Relaxed structures from a DFT study of a vacancy of O next to interstitial H in Si2N2O (Cmc21)

They can include metastable forms, forms that only their symmetry keeps from distorting, and reference structures, such as a clean host or a free molecule. Many lattices were held, and may come from another functional. Learned potentials proposed many of the starting structures, and made any amorphous part.

A supercell with the defect (1 H, 32 N, 15 O and 32 Si atoms, charge +1), relaxed in r2SCAN:
80
Lattice="8.8847 5.501 0 4.4423 -8.2515 4.8559 4.4423 2.7505 -9.7118" pbc="T T T"
Si 7.32 -0.829 -7.282
Si 6.004 1.911 -7.287
Si 11.766 1.924 -7.283
Si 10.447 4.662 -7.266
O 4.426 1.572 -7.073
O 8.875 4.324 -7.046
N 6.948 0.685 -6.531
N 10.831 0.685 -6.532
N 6.36 3.429 -6.532
N 11.391 3.435 -6.53
N 15.267 3.436 -6.533
N 10.797 6.185 -6.531
Si 11.644 -1.962 -4.875
Si 6.008 -1.913 -4.86
Si 7.322 0.823 -4.859
Si 10.473 0.849 -4.862
Si 16.184 0.847 -4.862
Si 6.007 3.576 -4.854
Si 11.76 3.589 -4.853
Si 10.44 6.33 -4.849
H 13.324 -1.728 -4.697
O 8.877 -4.376 -4.587
O 8.9 1.127 -4.595
O 13.326 3.932 -4.606
N 6.374 -3.427 -4.104
N 11.388 -3.446 -4.1
N 6.947 -0.683 -4.107
N 10.901 -0.664 -4.09
N 15.756 -0.667 -4.091
N 6.39 2.065 -4.104
N 11.4 2.074 -4.101
N 10.809 4.816 -4.103
Si 6.016 -3.572 -2.426
Si 11.745 -3.591 -2.409
Si 7.325 -0.832 -2.439
Si 10.474 -0.82 -2.41
Si 16.181 -0.828 -2.41
Si 6.013 1.901 -2.44
Si 11.764 1.93 -2.424
Si 10.448 4.664 -2.428
O 8.903 -1.162 -2.216
O 4.443 1.586 -2.166
O 13.333 1.588 -2.173
O 8.876 4.328 -2.162
N 6.947 -4.816 -1.674
N 6.397 -2.065 -1.676
N 11.401 -2.068 -1.676
N 1.928 0.683 -1.677
N 6.956 0.681 -1.678
N 10.828 0.691 -1.671
N 6.366 3.436 -1.685
N 11.392 3.438 -1.674
Si 7.314 -4.672 0.001
Si 2.885 -1.925 0
Si 6.02 -1.919 -0.006
Si 11.751 -1.916 0.005
Si 1.561 0.798 -0.005
Si 7.325 0.811 -0.006
Si 10.455 0.839 0.004
Si 6.117 3.54 -0.019
O 4.453 -1.58 0.248
O 8.882 -4.346 0.267
O 13.317 -1.578 0.267
O 8.882 1.187 0.254
N 6.381 -3.433 0.749
N 11.386 -3.434 0.748
N 10.806 -0.682 0.748
N 6.945 -6.188 0.75
N 1.946 -0.692 0.754
N 6.959 -0.687 0.754
N 6.36 2.053 0.755
N 11.403 2.065 0.754
Si 7.317 -6.349 2.416
Si 6.008 -3.563 2.415
Si 11.76 -3.566 2.415
Si 10.452 -0.822 2.425
O 4.45 -3.916 2.697
O 8.887 -1.166 2.697
N 6.959 -4.815 3.17
N 11.387 -2.065 3.178

A supercell with the defect (1 H, 32 N, 15 O and 32 Si atoms, charge +1), relaxed in HSE06:
80
Lattice="8.8847 5.501 0 4.4423 -8.2515 4.8559 4.4423 2.7505 -9.7118" pbc="T T T"
Si 7.318 -0.827 -7.281
Si 6.007 1.912 -7.286
Si 11.764 1.926 -7.282
Si 10.448 4.664 -7.265
O 4.426 1.591 -7.088
O 8.874 4.346 -7.061
N 6.936 0.681 -6.526
N 10.844 0.681 -6.526
N 6.371 3.425 -6.527
N 11.377 3.431 -6.525
N 15.281 3.432 -6.527
N 10.81 6.18 -6.526
Si 11.639 -1.963 -4.873
Si 6.011 -1.915 -4.859
Si 7.32 0.822 -4.857
Si 10.475 0.846 -4.86
Si 16.182 0.843 -4.861
Si 6.008 3.573 -4.853
Si 11.758 3.586 -4.852
Si 10.443 6.327 -4.848
H 13.323 -1.737 -4.701
O 8.876 -4.397 -4.597
O 8.9 1.108 -4.606
O 13.327 3.911 -4.617
N 6.388 -3.423 -4.1
N 11.376 -3.442 -4.096
N 6.935 -0.679 -4.101
N 10.913 -0.66 -4.085
N 15.742 -0.664 -4.086
N 6.403 2.069 -4.099
N 11.388 2.078 -4.096
N 10.823 4.819 -4.098
Si 6.019 -3.57 -2.425
Si 11.742 -3.588 -2.408
Si 7.323 -0.83 -2.438
Si 10.476 -0.817 -2.409
Si 16.179 -0.827 -2.41
Si 6.014 1.903 -2.439
Si 11.762 1.932 -2.423
Si 10.45 4.666 -2.427
O 8.903 -1.141 -2.227
O 4.442 1.605 -2.176
O 13.333 1.608 -2.186
O 8.876 4.345 -2.176
N 6.935 -4.82 -1.669
N 6.41 -2.069 -1.671
N 11.387 -2.071 -1.671
N 1.938 0.68 -1.672
N 6.943 0.678 -1.672
N 10.841 0.688 -1.666
N 6.375 3.433 -1.68
N 11.38 3.435 -1.668
Si 7.311 -4.675 0.002
Si 2.884 -1.927 0.001
Si 6.023 -1.922 -0.004
Si 11.748 -1.918 0.006
Si 1.563 0.795 -0.003
Si 7.322 0.809 -0.004
Si 10.458 0.837 0.006
Si 6.121 3.538 -0.017
O 4.453 -1.599 0.237
O 8.882 1.168 0.244
O 8.882 -4.367 0.257
O 13.318 -1.6 0.256
N 6.932 -6.184 0.756
N 6.393 -3.429 0.754
N 11.372 -3.43 0.753
N 1.96 -0.688 0.76
N 6.946 -0.683 0.759
N 10.819 -0.678 0.753
N 6.37 2.057 0.759
N 11.391 2.069 0.76
Si 7.314 -6.347 2.418
Si 6.011 -3.561 2.416
Si 11.757 -3.565 2.415
Si 10.455 -0.819 2.427
O 4.451 -3.897 2.685
O 8.888 -1.146 2.685
N 6.949 -4.817 3.175
N 11.375 -2.069 3.183

A supercell with the defect (1 H, 32 N, 15 O and 32 Si atoms, charge +1), relaxed in PBEsol:
80
Lattice="8.8847 5.501 0 4.4423 -8.2515 4.8559 4.4423 2.7505 -9.7118" pbc="T T T"
Si 7.325 -0.835 -7.284
Si 5.997 1.904 -7.291
Si 11.773 1.919 -7.285
Si 10.439 4.654 -7.268
O 4.422 1.53 -7.059
O 8.873 4.278 -7.024
N 6.966 0.688 -6.54
N 10.814 0.688 -6.541
N 6.336 3.432 -6.542
N 11.411 3.439 -6.539
N 15.249 3.439 -6.542
N 10.771 6.188 -6.54
Si 11.655 -1.958 -4.88
Si 6.003 -1.905 -4.864
Si 7.329 0.829 -4.863
Si 10.472 0.856 -4.864
Si 16.186 0.853 -4.865
Si 6 3.581 -4.856
Si 11.766 3.597 -4.856
Si 10.432 6.336 -4.851
H 13.323 -1.697 -4.681
O 8.875 -4.345 -4.562
O 8.902 1.161 -4.571
O 13.326 3.974 -4.584
N 11.405 -3.45 -4.108
N 6.354 -3.428 -4.114
N 6.966 -0.686 -4.116
N 10.894 -0.662 -4.097
N 15.763 -0.666 -4.098
N 6.373 2.062 -4.114
N 11.421 2.073 -4.11
N 10.789 4.813 -4.113
Si 6.012 -3.577 -2.429
Si 11.749 -3.599 -2.411
Si 7.333 -0.838 -2.442
Si 10.473 -0.825 -2.413
Si 16.182 -0.835 -2.413
Si 6.008 1.894 -2.444
Si 11.77 1.925 -2.426
Si 10.443 4.658 -2.431
O 8.906 -1.202 -2.2
O 13.334 1.55 -2.151
O 4.444 1.547 -2.145
O 8.876 4.289 -2.14
N 6.967 -4.812 -1.683
N 6.38 -2.061 -1.685
N 11.424 -2.065 -1.685
N 1.908 0.688 -1.687
N 6.976 0.684 -1.686
N 10.81 0.696 -1.68
N 6.347 3.438 -1.696
N 11.412 3.443 -1.682
Si 7.319 -4.666 -0.002
Si 2.892 -1.918 -0.003
Si 6.016 -1.912 -0.008
Si 11.755 -1.91 0.003
Si 1.555 0.804 -0.007
Si 7.33 0.818 -0.008
Si 10.45 0.846 0.002
Si 6.105 3.543 -0.023
O 8.881 -4.309 0.294
O 4.454 -1.54 0.271
O 13.316 -1.54 0.294
O 8.882 1.228 0.276
N 6.963 -6.192 0.739
N 6.361 -3.436 0.739
N 11.404 -3.438 0.738
N 1.928 -0.696 0.745
N 6.98 -0.691 0.745
N 10.784 -0.685 0.738
N 6.338 2.047 0.746
N 11.423 2.062 0.745
Si 7.322 -6.356 2.412
Si 6.003 -3.569 2.412
Si 11.766 -3.574 2.412
Si 10.447 -0.828 2.422
O 4.451 -3.953 2.721
O 8.889 -1.205 2.721
N 6.979 -4.812 3.158
N 11.406 -2.062 3.168

A supercell with the defect (1 H, 32 N, 15 O and 32 Si atoms, charge +1), relaxed in RPBE:
80
Lattice="8.8847 5.501 0 4.4423 -8.2515 4.8559 4.4423 2.7505 -9.7118" pbc="T T T"
Si 7.333 -0.844 -7.285
Si 5.988 1.894 -7.292
Si 11.779 1.91 -7.286
Si 10.431 4.644 -7.268
O 4.418 1.48 -7.047
O 8.873 4.223 -7.006
N 6.308 3.437 -6.55
N 15.222 3.444 -6.551
N 6.99 0.693 -6.549
N 10.789 0.693 -6.55
N 11.437 3.445 -6.548
N 10.741 6.192 -6.549
Si 11.669 -1.953 -4.882
Si 5.995 -1.893 -4.864
Si 7.336 0.839 -4.864
Si 10.47 0.865 -4.865
Si 16.188 0.863 -4.866
Si 5.994 3.592 -4.857
Si 11.772 3.608 -4.857
Si 10.425 6.346 -4.851
H 13.323 -1.667 -4.67
O 8.904 1.21 -4.554
O 13.326 4.029 -4.568
O 8.873 -4.297 -4.544
N 11.431 -3.455 -4.116
N 6.992 -0.69 -4.125
N 10.885 -0.664 -4.103
N 15.771 -0.668 -4.105
N 6.349 2.059 -4.123
N 11.449 2.071 -4.119
N 15.212 2.071 -4.122
N 10.762 4.809 -4.121
Si 6.006 -3.585 -2.429
Si 11.756 -3.609 -2.41
Si 7.341 -0.846 -2.443
Si 10.472 -0.834 -2.414
Si 16.182 -0.845 -2.415
Si 6.002 1.884 -2.445
Si 11.777 1.917 -2.427
Si 10.435 4.649 -2.431
O 8.91 -1.253 -2.188
O 4.445 1.491 -2.132
O 13.334 1.5 -2.136
O 8.874 4.24 -2.123
N 6.992 -4.807 -1.692
N 6.357 -2.056 -1.693
N 11.454 -2.06 -1.692
N 1.882 0.693 -1.695
N 7.004 0.69 -1.695
N 10.785 0.701 -1.688
N 6.316 3.444 -1.704
N 11.437 3.448 -1.691
Si 7.325 -4.657 -0.003
Si 2.899 -1.909 -0.003
Si 6.011 -1.903 -0.008
Si 11.763 -1.899 0.004
Si 1.548 0.813 -0.007
Si 7.337 0.829 -0.009
Si 10.444 0.856 0.001
Si 6.09 3.548 -0.025
O 8.881 -4.257 0.31
O 4.455 -1.488 0.287
O 13.316 -1.486 0.314
O 8.882 1.279 0.292
N 6.99 -6.197 0.731
N 6.335 -3.44 0.731
N 11.43 -3.442 0.73
N 1.902 -0.701 0.736
N 7.008 -0.694 0.736
N 10.757 -0.69 0.729
N 6.311 2.043 0.738
N 11.451 2.057 0.736
Si 7.33 -6.366 2.411
Si 5.998 -3.579 2.412
Si 11.77 -3.582 2.413
Si 10.44 -0.836 2.421
O 4.453 -4.003 2.739
O 8.889 -1.256 2.738
N 7.01 -4.807 3.15
N 11.431 -2.057 3.16
